Relaxed point defects in OC35Al2Si34 (Pm)

Each is one defect in a periodic cell, named by the atoms that it adds and removes. Nearby atoms may have rearranged, and its site needn't be the most stable one. Unless it was free, the lattice is the bulk crystal's, which may come from another functional.

One interstitial C atom (Al4C71O2Si68, charge -4), loosely relaxed in r2SCAN:
145
Lattice="-10.6908 0 0.0042 -5.3454 9.259 0.0021 0.0059 0 -15.1128" pbc="T T T"
C -2.739 1.589 -15.053
C -5.344 3.051 -15.092
C -5.374 6.082 -15.108
C -10.72 6.242 -15.107
C -8.064 7.677 -15.086
O -5.579 8.657 -15.072
C -9.126 1.035 -14.968
C -13.414 7.59 -15.02
C -7.796 1.627 -14.887
Al -10.455 0.085 -13.387
Al -5.313 0.011 -13.164
Si -2.637 1.548 -13.203
Si -10.667 3.088 -13.248
Si -5.328 3.082 -13.18
Si -13.352 4.625 -13.209
Si -8.011 4.613 -13.214
Si -10.672 6.172 -13.203
Si -5.344 6.17 -13.203
Si -13.325 7.682 -13.157
Si -7.953 7.72 -13.214
Si -7.92 1.534 -13.092
C -11.562 1.595 -12.625
C -8.9 3.086 -12.563
C -3.545 3.095 -12.565
C -11.562 4.633 -12.591
C -6.228 4.621 -12.584
C -3.56 6.142 -12.559
C -8.888 6.165 -12.582
C -11.566 7.645 -12.565
C -6.191 7.688 -12.592
C -8.802 9.255 -12.569
C -6.179 1.616 -12.475
C -14.064 9.22 -12.467
Si -11.546 1.539 -10.76
Si -3.522 0.003 -10.719
Si -6.19 1.553 -10.657
Si -8.9 3.09 -10.698
Si -3.54 3.087 -10.697
Si -11.566 4.634 -10.713
Si -6.227 4.629 -10.702
Si -14.245 6.167 -10.691
Si -8.887 6.175 -10.709
Si -11.559 7.719 -10.705
Si -6.201 7.72 -10.749
Si -14.199 9.24 -10.67
C -1.745 0.004 -10.075
C -9.776 1.538 -10.062
C -12.445 3.087 -10.068
C -9.786 4.639 -10.058
C -4.444 4.623 -10.052
C -12.459 6.172 -10.05
C -7.107 6.179 -10.065
C -9.775 7.72 -10.062
C -7.08 0.004 -10.013
C -4.414 1.543 -10.036
C -7.118 3.095 -10.037
C -15.125 7.708 -10.043
Si -7.11 0.007 -8.16
Si -1.763 0.013 -8.202
Si -9.793 1.549 -8.187
Si -4.438 1.548 -8.173
Si -12.459 3.09 -8.19
Si -7.125 3.101 -8.17
Si -9.792 4.643 -8.184
Si -4.45 4.631 -8.18
Si -12.467 6.18 -8.175
Si -7.115 6.186 -8.193
Si -15.138 7.721 -8.176
Si -9.79 7.728 -8.184
C -2.664 1.551 -7.555
C -10.681 3.099 -7.552
C -8.007 7.73 -7.554
C -10.683 0.007 -7.548
C -5.336 0.007 -7.532
C -8.014 1.553 -7.537
C -5.342 3.091 -7.54
C -13.358 4.631 -7.54
C -8.011 4.653 -7.549
C -10.684 6.183 -7.544
C -5.337 6.174 -7.545
C -13.357 7.72 -7.531
Si -5.358 0.015 -5.653
Si -0.011 0.018 -5.667
Si -2.682 1.554 -5.677
Si -10.696 3.1 -5.665
Si -5.358 3.095 -5.656
Si -2.677 4.636 -5.652
Si -8.02 4.658 -5.669
Si -10.697 6.188 -5.656
Si -5.346 6.182 -5.661
Si -8.018 7.739 -5.663
Si -8.032 1.561 -5.647
Si -13.375 7.729 -5.646
C -0.917 1.566 -5.066
C -8.908 3.129 -5.06
C -6.233 7.717 -5.05
C -8.929 0.009 -5.032
C -3.586 0.017 -5.05
C -6.248 1.561 -5.025
C -3.58 3.091 -5.035
C -11.588 4.643 -5.03
C -6.243 4.644 -5.027
C -8.915 6.2 -5.032
C -3.569 6.179 -5.021
C -11.59 7.722 -5.023
Si -3.567 0.003 -3.159
Si -0.934 1.544 -3.161
Si -8.912 3.128 -3.171
Si -6.258 7.728 -3.156
Si -8.932 0.036 -3.123
Si -6.275 1.543 -3.123
Si -3.587 3.097 -3.14
Si -11.607 4.64 -3.132
Si -6.257 4.641 -3.125
Si -8.92 6.198 -3.136
Si -3.582 6.179 -3.122
Si -11.618 7.739 -3.121
C -9.822 1.616 -2.688
C -7.157 0.011 -2.562
C -7.153 9.243 -2.644
C -4.48 1.535 -2.501
C -7.147 3.1 -2.501
C -1.821 3.102 -2.533
C -4.479 4.627 -2.509
C -9.815 4.663 -2.528
C -12.494 6.181 -2.494
C -7.145 6.183 -2.514
C -9.828 7.74 -2.506
C -4.479 7.726 -2.495
Si -10.332 1.718 -0.906
Al -1.765 0.045 -0.678
Si -4.425 1.585 -0.624
Si -7.132 3.102 -0.589
Si -1.837 3.078 -0.621
Si -4.473 4.591 -0.606
Si -9.815 4.7 -0.628
Si -12.507 6.147 -0.583
Si -7.159 6.181 -0.603
Si -4.457 7.601 -0.6
Si -9.751 7.673 -0.633
Al -12.7 9.24 -0.612
O -10.536 9.246 -0.059
C -10.785 3.287 -0.004
C -8.046 4.634 -0.001
C -2.715 4.613 0.001

One interstitial C atom (Al4C71O2Si68, charge +3, atomic moments summing to 0.5 μB), loosely relaxed in r2SCAN:
145
Lattice="-10.6908 0 0.0042 -5.3454 9.259 0.0021 0.0059 0 -15.1128" pbc="T T T"
C -8.063 1.616 -15.104
C -2.681 1.587 -15.086
C -13.409 7.641 -15.104
C -8.028 7.671 -15.083
Al -5.107 0.004 -13.349
Si -8.12 1.737 -13.291
Si -13.468 7.521 -13.291
Si -2.615 1.555 -13.216
Si -5.337 3.05 -13.246
Si -10.716 3.145 -13.217
Si -2.695 4.598 -13.234
Si -8.041 4.664 -13.23
Si -5.369 6.113 -13.22
Si -10.685 6.211 -13.244
Si -7.961 7.705 -13.213
Al -15.958 9.258 -13.201
C -12.383 9.252 -12.734
C -3.407 0.001 -12.572
C -6.383 1.412 -12.552
C -11.54 1.614 -12.598
C -3.583 3.052 -12.585
C -8.959 3.167 -12.569
C -6.261 4.556 -12.599
C -11.608 4.699 -12.598
C -3.613 6.093 -12.57
C -8.928 6.21 -12.583
C -6.199 7.641 -12.6
C -13.911 9.257 -12.551
C -11.725 7.846 -12.55
Si -3.535 0.001 -10.696
Si -11.571 1.55 -10.706
Si -8.918 3.105 -10.674
Si -3.564 3.084 -10.69
Si -11.584 4.64 -10.689
Si -6.238 4.619 -10.69
Si -8.909 6.176 -10.688
Si -3.572 6.155 -10.676
Si -6.226 7.708 -10.708
Si -8.872 0 -10.595
Si -6.242 1.542 -10.595
Si -11.586 7.717 -10.591
C -1.76 -0.001 -10.083
C -9.788 1.545 -10.079
C -4.449 1.536 -10.078
C -12.47 3.09 -10.083
C -7.136 3.089 -10.062
C -9.805 4.64 -10.07
C -4.459 4.619 -10.071
C -12.48 6.17 -10.06
C -7.124 6.167 -10.085
C -15.134 7.713 -10.076
C -9.794 7.723 -10.075
C -7.112 0 -9.992
Si -1.768 0 -8.191
Si -9.797 1.546 -8.17
Si -4.447 1.541 -8.173
Si -12.469 3.088 -8.185
Si -7.128 3.09 -8.161
Si -9.8 4.636 -8.179
Si -4.454 4.623 -8.181
Si -12.474 6.17 -8.159
Si -7.122 6.171 -8.187
Si -9.792 7.719 -8.17
Si -4.451 7.713 -8.172
Si -7.12 0.001 -8.116
C -10.682 0 -7.562
C -2.665 1.542 -7.572
C -10.687 3.092 -7.567
C -5.343 3.083 -7.561
C -8.019 4.633 -7.558
C -2.673 4.626 -7.56
C -10.688 6.176 -7.559
C -5.341 6.167 -7.569
C -8.009 7.716 -7.569
C -5.335 0 -7.545
C -8.019 1.548 -7.541
C -13.364 7.711 -7.539
Si -5.339 0.001 -5.666
Si 0.003 0.001 -5.682
Si -8.017 1.547 -5.659
Si -2.664 1.543 -5.685
Si -10.689 3.091 -5.682
Si -5.343 3.086 -5.677
Si -8.015 4.632 -5.672
Si -2.67 4.627 -5.674
Si -10.688 6.174 -5.675
Si -5.343 6.168 -5.683
Si -13.362 7.713 -5.657
Si -8.009 7.716 -5.683
C -3.559 -0.001 -5.058
C -11.572 1.553 -5.062
C -3.561 3.082 -5.051
C -6.226 7.706 -5.065
C -8.913 0 -5.043
C -6.229 1.55 -5.049
C -8.912 3.09 -5.04
C -11.579 4.631 -5.047
C -6.234 4.628 -5.049
C -8.907 6.176 -5.048
C -3.566 6.168 -5.042
C -11.574 7.709 -5.048
Si -8.885 0 -3.171
Si -3.528 0 -3.19
Si -6.241 1.538 -3.177
Si -0.898 1.541 -3.194
Si -8.907 3.098 -3.168
Si -3.553 3.091 -3.18
Si -11.584 4.628 -3.171
Si -6.239 4.631 -3.172
Si -8.899 6.168 -3.177
Si -3.561 6.161 -3.171
Si -11.586 7.722 -3.175
Si -6.243 7.719 -3.193
C -7.107 0 -2.589
C -1.753 -0.001 -2.617
C -9.806 1.535 -2.526
C -4.447 1.53 -2.537
C -7.129 3.088 -2.534
C -1.78 3.084 -2.535
C -9.805 4.638 -2.525
C -4.459 4.62 -2.528
C -12.474 6.171 -2.532
C -7.126 6.174 -2.533
C -9.793 7.728 -2.535
C -4.461 7.723 -2.529
Al -7.174 -0.001 -0.658
Si -9.761 1.643 -0.696
Si -4.362 1.636 -0.714
Si -7.156 3.11 -0.668
Si -1.803 3.093 -0.658
Si -9.802 4.637 -0.654
Si -4.457 4.623 -0.657
Si -12.501 6.149 -0.667
Si -7.148 6.167 -0.655
Si -9.709 7.625 -0.712
Si -4.417 7.616 -0.7
Al -7.152 9.258 -0.691
O -15.911 9.257 -0.058
O -10.575 9.258 -0.091
C -5.376 3.034 -0.011
C -10.72 3.088 -0.002
C -8.033 4.638 -0.006
C -2.687 4.62 -0.009
C -10.723 6.225 -0.008
C -5.374 6.171 -0.004

One interstitial C atom (Al4C71O2Si68, charge -1, atomic moments summing to 0.6 μB), loosely relaxed in r2SCAN:
145
Lattice="-10.6908 0 0.0042 -5.3454 9.259 0.0021 0.0059 0 -15.1128" pbc="T T T"
C -7.959 1.633 -15.091
C -2.763 1.635 -15.069
C -13.305 7.623 -15.088
C -8.106 7.624 -15.068
O -0.659 0.009 -14.573
Al -5.322 0.001 -13.157
Si -8.015 1.562 -13.219
Si -2.675 1.577 -13.182
Si -10.701 3.083 -13.193
Si -5.359 3.101 -13.201
Si -8.026 4.629 -13.213
Si -2.68 4.633 -13.215
Si -10.704 6.16 -13.198
Si -5.354 6.177 -13.194
Si -13.359 7.698 -13.216
Si -8.018 7.685 -13.181
Al -0.067 0.002 -12.917
C -8.838 0 -12.593
C -3.471 0.001 -12.58
C -6.261 1.609 -12.595
C -8.922 3.096 -12.585
C -3.589 3.111 -12.575
C -11.591 4.629 -12.595
C -6.246 4.631 -12.597
C -8.933 6.151 -12.572
C -3.576 6.165 -12.586
C -11.605 7.65 -12.592
C -11.64 1.67 -12.49
C -6.292 7.591 -12.493
Si -8.885 0.001 -10.716
Si -3.541 0.001 -10.714
Si -6.234 1.551 -10.724
Si -0.91 1.583 -10.668
Si -8.912 3.087 -10.706
Si -3.571 3.099 -10.697
Si -11.588 4.629 -10.702
Si -6.243 4.631 -10.704
Si -8.915 6.162 -10.695
Si -3.566 6.174 -10.707
Si -11.578 7.709 -10.721
Si -6.255 7.678 -10.666
C -7.111 0 -10.076
C -1.772 0 -10.052
C -9.796 1.543 -10.071
C -4.45 1.544 -10.079
C -7.128 3.088 -10.071
C -9.806 4.623 -10.066
C -4.461 4.637 -10.068
C -12.473 6.172 -10.069
C -9.795 7.716 -10.076
C -4.451 7.717 -10.073
C -1.799 3.11 -10.035
C -7.144 6.15 -10.033
Si -7.113 0.001 -8.199
Si -1.774 0.001 -8.184
Si -9.79 1.542 -8.193
Si -4.446 1.544 -8.196
Si -12.472 3.096 -8.171
Si -7.119 3.089 -8.192
Si -9.794 4.626 -8.189
Si -4.449 4.634 -8.191
Si -12.464 6.172 -8.19
Si -7.126 6.165 -8.173
Si -15.135 7.719 -8.19
Si -9.791 7.717 -8.193
C -10.681 0 -7.559
C -5.335 0 -7.561
C -8.005 1.543 -7.566
C -2.667 1.545 -7.552
C -10.682 3.085 -7.558
C -5.335 3.09 -7.563
C -10.68 6.17 -7.56
C -5.337 6.174 -7.559
C -13.351 7.716 -7.564
C -13.358 4.633 -7.547
C -8.012 4.627 -7.549
C -8.012 7.715 -7.549
Si -10.676 0.001 -5.68
Si -5.332 0.001 -5.68
Si -7.999 1.546 -5.687
Si -2.656 1.543 -5.671
Si -10.671 3.086 -5.679
Si -5.329 3.091 -5.68
Si -13.344 4.626 -5.674
Si -7.999 4.635 -5.676
Si -10.674 6.17 -5.678
Si -5.326 6.174 -5.681
Si -13.344 7.714 -5.685
Si -8.002 7.718 -5.669
C -8.893 0 -5.07
C -11.56 1.549 -5.051
C -6.216 1.553 -5.058
C -8.884 3.097 -5.064
C -14.23 6.162 -5.062
C -11.56 7.706 -5.056
C -6.215 7.711 -5.053
C -3.556 0.001 -5.043
C -3.55 3.084 -5.038
C -11.562 4.625 -5.043
C -6.217 4.635 -5.045
C -8.894 6.176 -5.036
Si -8.864 0.001 -3.191
Si -3.526 0.001 -3.163
Si -11.552 1.541 -3.162
Si -6.229 1.543 -3.173
Si -8.871 3.108 -3.192
Si -3.541 3.089 -3.153
Si -11.56 4.622 -3.154
Si -6.214 4.638 -3.156
Si -14.216 6.153 -3.189
Si -8.886 6.171 -3.151
Si -11.574 7.716 -3.171
Si -6.207 7.719 -3.163
C -7.091 0 -2.61
C -1.742 0.001 -2.587
C -9.743 1.577 -2.596
C -15.088 7.682 -2.593
C -4.447 1.533 -2.515
C -12.454 3.08 -2.519
C -7.102 3.099 -2.532
C -9.779 4.629 -2.524
C -4.433 4.629 -2.526
C -12.447 6.16 -2.53
C -7.108 6.18 -2.521
C -9.792 7.726 -2.512
Al -7.151 -0.001 -0.661
Si -4.423 1.649 -0.656
Si -9.659 1.658 -0.725
Si -15.006 7.601 -0.721
Si -9.768 7.611 -0.653
Al -1.987 0 -0.642
Si -7.119 3.12 -0.631
Si -1.795 3.078 -0.625
Si -9.788 4.624 -0.626
Si -4.443 4.636 -0.628
Si -12.463 6.139 -0.628
Si -7.14 6.182 -0.623
C -10.31 0 -0.352
O -10.592 9.258 -0.077
C -10.695 3.069 0
C -5.365 3.097 0.002
C -8.015 4.637 -0.002
C -2.669 4.621 -0.004
C -10.709 6.163 0.004
C -5.349 6.188 -0.001

One interstitial C atom (Al4C71O2Si68, charge -3, atomic moments summing to 0.4 μB), loosely relaxed in r2SCAN:
145
Lattice="-10.6908 0 0.0042 -5.3454 9.259 0.0021 0.0059 0 -15.1128" pbc="T T T"
C -2.707 1.587 -15.068
C -5.327 3.055 -15.087
C -2.711 4.62 -15.103
C -5.372 6.1 -15.107
C -10.721 6.231 -15.101
C -8.084 7.647 -15.075
O -5.605 8.693 -15.094
C -9.076 0.938 -15.006
C -13.408 7.566 -15.011
C -7.739 1.628 -14.873
Al -10.455 0.08 -13.394
Al -5.314 0.012 -13.163
Si -2.63 1.546 -13.201
Si -10.672 3.092 -13.231
Si -5.324 3.084 -13.171
Si -13.354 4.627 -13.199
Si -8.009 4.615 -13.207
Si -10.67 6.174 -13.194
Si -5.344 6.172 -13.199
Si -13.322 7.678 -13.153
Si -7.958 7.713 -13.202
Si -7.915 1.533 -13.089
C -11.556 1.592 -12.63
C -8.904 3.084 -12.569
C -3.541 3.091 -12.565
C -11.561 4.634 -12.591
C -6.226 4.621 -12.583
C -3.562 6.142 -12.554
C -8.889 6.161 -12.574
C -11.564 7.646 -12.562
C -6.194 7.686 -12.594
C -8.8 9.257 -12.571
C -6.171 1.618 -12.468
C -14.067 9.221 -12.473
Si -11.545 1.537 -10.758
Si -3.521 0.004 -10.717
Si -6.19 1.553 -10.651
Si -8.899 3.088 -10.695
Si -3.54 3.085 -10.694
Si -11.565 4.634 -10.708
Si -6.227 4.629 -10.698
Si -8.886 6.175 -10.702
Si -3.554 6.165 -10.69
Si -11.559 7.718 -10.701
Si -6.201 7.72 -10.749
Si -14.199 9.24 -10.67
C -1.745 0.003 -10.079
C -9.776 1.537 -10.065
C -12.444 3.085 -10.07
C -9.786 4.637 -10.058
C -4.444 4.621 -10.051
C -7.106 6.179 -10.063
C -9.774 7.72 -10.062
C -7.081 0.001 -10.013
C -4.412 1.542 -10.035
C -7.119 3.095 -10.038
C -12.459 6.171 -10.05
C -15.125 7.707 -10.045
Si -7.11 0.005 -8.161
Si -1.766 0.011 -8.206
Si -9.793 1.549 -8.191
Si -4.441 1.547 -8.174
Si -12.461 3.091 -8.192
Si -7.127 3.099 -8.171
Si -9.792 4.643 -8.184
Si -4.451 4.63 -8.179
Si -12.467 6.179 -8.175
Si -7.116 6.186 -8.192
Si -15.139 7.719 -8.178
Si -9.789 7.728 -8.184
C -10.685 0.006 -7.555
C -2.666 1.551 -7.559
C -10.682 3.099 -7.557
C -8.008 7.73 -7.554
C -5.335 0.007 -7.531
C -8.015 1.551 -7.538
C -5.344 3.091 -7.54
C -13.36 4.632 -7.54
C -8.012 4.651 -7.547
C -10.685 6.184 -7.544
C -5.338 6.174 -7.545
C -13.359 7.72 -7.532
Si -5.358 0.013 -5.655
Si -0.012 0.015 -5.678
Si -8.031 1.558 -5.655
Si -2.689 1.556 -5.685
Si -10.698 3.104 -5.676
Si -5.361 3.096 -5.658
Si -2.68 4.639 -5.656
Si -8.021 4.658 -5.669
Si -10.699 6.19 -5.658
Si -5.35 6.181 -5.663
Si -8.02 7.737 -5.668
Si -13.376 7.731 -5.649
C -0.919 1.568 -5.089
C -8.911 3.124 -5.058
C -8.933 0.013 -5.035
C -3.584 0.016 -5.046
C -6.248 1.56 -5.025
C -3.582 3.093 -5.034
C -11.59 4.644 -5.031
C -6.246 4.644 -5.026
C -8.917 6.2 -5.031
C -3.573 6.182 -5.021
C -11.592 7.724 -5.023
C -6.236 7.719 -5.048
Si -3.567 0.011 -3.158
Si -0.951 1.558 -3.209
Si -8.919 3.137 -3.175
Si -6.256 7.733 -3.154
Si -8.937 0.032 -3.128
Si -6.275 1.544 -3.124
Si -3.592 3.101 -3.141
Si -11.608 4.647 -3.136
Si -6.262 4.642 -3.128
Si -8.924 6.203 -3.138
Si -3.586 6.185 -3.124
Si -11.622 7.742 -3.124
C -9.859 1.621 -2.686
C -7.164 0.017 -2.565
C -1.796 0.006 -2.631
C -4.48 1.538 -2.5
C -7.154 3.097 -2.501
C -1.82 3.102 -2.531
C -4.481 4.633 -2.508
C -9.818 4.667 -2.526
C -12.497 6.182 -2.495
C -7.148 6.188 -2.513
C -9.83 7.747 -2.501
C -4.481 7.736 -2.492
Si -10.207 1.76 -0.884
Al -7.171 9.242 -0.664
Si -4.415 1.584 -0.626
Si -7.115 3.099 -0.583
Si -1.855 3.108 -0.621
Si -4.473 4.604 -0.602
Si -9.813 4.702 -0.63
Si -12.505 6.143 -0.583
Si -7.159 6.17 -0.601
Si -4.455 7.634 -0.596
Si -9.766 7.676 -0.625
Al -12.752 9.232 -0.616
O -10.508 9.24 -0.051
C -10.793 3.267 -0.013
C -8.045 4.626 0.004

One interstitial Si atom (Al4C70O2Si69, charge +3, atomic moments summing to 0.2 μB), relaxed in r2SCAN:
145
Lattice="-10.6908 0 0.0042 -5.3454 9.259 0.0021 0.0059 0 -15.1128" pbc="T T T"
C -8.048 1.598 -15.105
C -2.684 1.594 -15.076
C -10.704 3.073 -15.104
C -5.361 3.054 -15.105
C -10.707 6.202 -15.101
C -5.358 6.185 -15.106
C -13.393 7.66 -15.103
C -8.027 7.664 -15.072
Al -10.467 9.257 -13.363
Si -8.09 1.715 -13.304
Si -13.434 7.544 -13.302
Si -2.63 1.564 -13.21
Si -10.715 3.118 -13.206
Si -5.334 3.105 -13.221
Si -2.679 4.607 -13.227
Si -8.023 4.653 -13.224
Si -5.368 6.14 -13.208
Si -10.68 6.155 -13.217
Si -7.975 7.695 -13.208
Al -5.346 9.258 -13.186
C -3.42 -0.001 -12.574
C -6.289 1.547 -12.571
C -11.574 1.618 -12.583
C -8.944 3.141 -12.567
C -3.578 3.076 -12.576
C -6.25 4.598 -12.587
C -11.598 4.657 -12.585
C -3.597 6.118 -12.569
C -8.923 6.183 -12.574
C -6.229 7.637 -12.583
C -11.633 7.707 -12.57
C -14.113 9.258 -12.548
Si -12.389 9.255 -11.983
Si -3.539 0 -10.711
Si -0.91 1.556 -10.711
Si -8.923 3.105 -10.682
Si -3.547 3.106 -10.69
Si -11.574 4.605 -10.69
Si -6.229 4.652 -10.692
Si -8.893 6.153 -10.688
Si -3.577 6.155 -10.683
Si -6.255 7.701 -10.708
Si -9.052 -0.001 -10.596
Si -6.153 1.693 -10.592
Si -11.498 7.564 -10.588
C -9.818 1.566 -10.055
C -4.418 1.55 -10.058
C -1.783 3.089 -10.063
C -9.802 4.631 -10.059
C -4.456 4.626 -10.061
C -7.128 6.167 -10.061
C -9.764 7.707 -10.056
C -4.473 7.69 -10.057
C -12.468 9.257 -10.132
C -7.117 9.258 -10.07
C -7.141 3.122 -10.044
C -12.485 6.135 -10.04
Si -1.775 0 -8.181
Si -9.81 1.55 -8.157
Si -4.436 1.55 -8.158
Si -1.779 3.087 -8.171
Si -9.797 4.63 -8.168
Si -4.451 4.629 -8.17
Si -7.125 6.171 -8.169
Si -9.781 7.708 -8.156
Si -4.465 7.708 -8.158
Si -7.122 -0.001 -8.133
Si -7.126 3.104 -8.147
Si -12.471 6.154 -8.144
C -5.342 -0.001 -7.572
C 0.003 -0.001 -7.558
C -8.015 1.542 -7.567
C -2.663 1.542 -7.553
C -5.34 3.087 -7.553
C -10.686 6.17 -7.551
C -5.343 6.165 -7.551
C -13.36 7.714 -7.565
C -8.009 7.715 -7.551
C -10.688 3.092 -7.549
C -8.019 4.633 -7.541
C -2.674 4.624 -7.543
Si -5.343 0.001 -5.667
Si 0 0 -5.67
Si -8.011 1.542 -5.66
Si -2.663 1.544 -5.667
Si -10.688 3.09 -5.663
Si -5.339 3.091 -5.665
Si -13.357 4.627 -5.653
Si -8.012 4.632 -5.655
Si -10.684 6.169 -5.662
Si -5.342 6.169 -5.665
Si -13.356 7.718 -5.658
Si -8.008 7.716 -5.664
C -3.565 -0.001 -5.054
C -6.226 1.551 -5.053
C -11.571 7.708 -5.051
C -6.225 7.707 -5.051
C -8.911 0 -5.047
C -11.571 1.552 -5.048
C -8.905 3.084 -5.037
C -3.559 3.085 -5.038
C -11.576 4.63 -5.033
C -6.23 4.628 -5.035
C -14.25 6.174 -5.035
C -8.904 6.174 -5.036
Si -8.883 0.001 -3.168
Si -3.534 0.001 -3.175
Si -6.236 1.54 -3.174
Si -0.896 1.541 -3.177
Si -8.902 3.092 -3.156
Si -3.552 3.094 -3.163
Si -11.579 4.628 -3.153
Si -6.234 4.632 -3.155
Si -14.247 6.167 -3.154
Si -8.897 6.165 -3.16
Si -11.581 7.721 -3.171
Si -6.241 7.72 -3.175
C -7.103 0 -2.603
C -1.757 0 -2.605
C -9.801 1.531 -2.52
C -4.448 1.535 -2.53
C -12.468 3.085 -2.518
C -7.122 3.085 -2.523
C -9.799 4.632 -2.516
C -4.453 4.627 -2.518
C -12.468 6.174 -2.521
C -7.123 6.174 -2.52
C -15.146 7.727 -2.517
C -9.793 7.724 -2.527
Al -7.161 0.001 -0.681
Al -1.818 0 -0.674
Si -9.753 1.627 -0.685
Si -4.361 1.654 -0.703
Si -9.704 7.603 -0.699
Si -4.408 7.633 -0.688
Si -7.145 3.109 -0.648
Si -1.8 3.094 -0.642
Si -9.794 4.63 -0.641
Si -4.448 4.631 -0.643
Si -12.489 6.151 -0.646
Si -7.145 6.166 -0.64
O -5.239 0.001 -0.098
O -10.573 0 -0.046
C -8.024 4.632 0.004
C -2.679 4.626 0.001

O in place of one Al atom (Al3C70O3Si68, charge +1), loosely relaxed in r2SCAN:
144
Lattice="-10.6908 0 0.0042 -5.3454 9.259 0.0021 0.0059 0 -15.1128" pbc="T T T"
C -8.057 1.58 -15.083
C -2.668 1.569 -15.076
C -5.355 3.063 -15.108
C -10.701 6.19 -15.105
C -13.404 7.674 -15.081
C -8.016 7.682 -15.076
Si -2.649 1.494 -13.216
Si -8.085 1.583 -13.224
Si -10.649 3.033 -13.225
Si -5.357 3.091 -13.21
Si -2.672 4.606 -13.221
Si -8.017 4.65 -13.218
Si -10.703 6.165 -13.208
Si -5.306 6.22 -13.228
Si -13.43 7.676 -13.223
Si -7.999 7.759 -13.215
Al -10.694 9.257 -13.161
O -0.011 0.008 -12.813
C -6.318 1.595 -12.59
C -8.916 3.117 -12.571
C -3.543 3.058 -12.579
C -11.578 4.567 -12.594
C -6.233 4.684 -12.596
C -3.571 6.141 -12.573
C -8.891 6.194 -12.576
C -11.663 7.658 -12.589
C -8.843 9.256 -12.568
C -9.04 0.003 -12.535
C -11.498 1.425 -12.529
C -6.166 7.815 -12.53
Si -6.254 1.552 -10.709
Si -8.909 3.097 -10.683
Si -3.565 3.075 -10.694
Si -11.578 4.615 -10.695
Si -6.232 4.639 -10.697
Si -8.911 6.179 -10.691
Si -3.564 6.159 -10.686
Si -11.599 7.703 -10.708
Si -8.904 9.257 -10.695
Si -8.931 -0.001 -10.637
Si -0.878 1.523 -10.634
Si -6.225 7.732 -10.633
C -4.465 1.538 -10.08
C -7.128 3.098 -10.068
C -1.78 3.075 -10.074
C -9.8 4.634 -10.066
C -4.454 4.62 -10.069
C -12.473 6.156 -10.067
C -7.126 6.178 -10.072
C -9.81 7.716 -10.078
C -12.481 9.256 -10.082
C -9.794 1.55 -10.038
C -4.449 7.705 -10.042
C -7.131 9.256 -10.032
Si -9.795 1.547 -8.157
Si -4.46 1.54 -8.187
Si -7.124 3.091 -8.179
Si -1.779 3.08 -8.177
Si -9.798 4.632 -8.18
Si -4.452 4.623 -8.182
Si -12.469 6.163 -8.178
Si -7.124 6.174 -8.174
Si -9.804 7.714 -8.185
Si -4.449 7.709 -8.159
Si -12.473 9.257 -8.182
Si -7.129 9.257 -8.155
C -8.011 1.544 -7.553
C -2.678 1.542 -7.553
C -10.688 3.091 -7.552
C -5.343 3.085 -7.557
C -8.016 4.632 -7.552
C -2.67 4.621 -7.555
C -10.688 6.168 -7.555
C -5.341 6.163 -7.554
C -13.355 7.709 -7.552
C -8.023 7.711 -7.551
C -10.694 9.256 -7.561
C -5.342 9.256 -7.549
Si -8.009 1.544 -5.669
Si -2.671 1.542 -5.668
Si -10.686 3.09 -5.669
Si -5.342 3.086 -5.671
Si -8.011 4.631 -5.665
Si -2.666 4.623 -5.668
Si -10.686 6.168 -5.669
Si -5.34 6.165 -5.671
Si -13.354 7.711 -5.667
Si -8.016 7.713 -5.666
Si -10.691 9.257 -5.674
Si -5.342 9.258 -5.67
C -11.574 1.552 -5.056
C -6.227 7.703 -5.058
C -14.25 9.257 -5.053
C -6.224 1.549 -5.047
C -8.903 3.089 -5.043
C -3.563 3.082 -5.033
C -11.577 4.628 -5.033
C -6.231 4.627 -5.034
C -14.247 6.165 -5.041
C -8.908 6.172 -5.03
C -11.57 7.704 -5.046
C -8.916 9.256 -5.047
Si -6.236 1.537 -3.166
Si -0.889 1.536 -3.183
Si -8.898 3.089 -3.163
Si -3.555 3.089 -3.151
Si -14.244 6.166 -3.161
Si -11.582 7.717 -3.164
Si -6.233 7.719 -3.181
Si -14.226 9.257 -3.179
Si -8.877 9.256 -3.167
Si -11.58 4.627 -3.147
Si -6.235 4.628 -3.148
Si -8.899 6.165 -3.148
C -12.447 9.256 -2.597
C -7.106 9.256 -2.618
C -9.788 1.541 -2.548
C -4.449 1.527 -2.508
C -7.123 3.081 -2.517
C -1.777 3.08 -2.52
C -9.798 4.624 -2.514
C -4.452 4.629 -2.516
C -12.469 6.172 -2.515
C -7.121 6.174 -2.518
C -15.132 7.713 -2.545
C -9.794 7.725 -2.506
Si -9.757 1.553 -0.695
Si -4.377 1.611 -0.658
Si -9.725 7.642 -0.657
Si -15.105 7.703 -0.692
Al -12.502 9.256 -0.662
Al -7.087 9.255 -0.677
Si -7.152 3.083 -0.63
Si -1.795 3.082 -0.633
Si -9.795 4.614 -0.632
Si -4.451 4.641 -0.634
Si -12.497 6.173 -0.627
Si -7.14 6.171 -0.631
O -15.9 9.256 -0.318
O -10.583 9.256 -0.065
C -10.703 3.029 -0.003
C -8.02 4.629 0.004
C -2.675 4.624 0.001
C -5.357 6.225 -0.004
